Relaxed crystal structures

Ni2P2O7 (P-31m), relaxed in r2SCAN+U:
{"group": "P-31m", "cell": {"a": 4.83, "c": 6.387}, "sites": [["Ni", "2c", "1/3", "2/3", 0], ["P", "2e", 0, 0, 0.2548], ["O", "1b", 0, 0, 0.5], ["O", "6k", 0.304, 0, 0.1868]]}

Mg3NiO4 (P2/c), relaxed in r2SCAN+U:
{"group": "P2/c", "cell": {"a": 5.134, "b": 5.935, "c": 5.147, "beta": 109.48}, "sites": [["Ni", "2e", 0, 0.8742, 0.25], ["Mg", "2e", 0, 0.3735, 0.25], ["Mg", "2f", 0.5, 0.1241, 0.25], ["Mg", "2f", 0.5, 0.626, 0.25], ["O", "4g", 0.2524, 0.1257, 0.5], ["O", "4g", 0.2515, 0.6235, 0.5017]]}
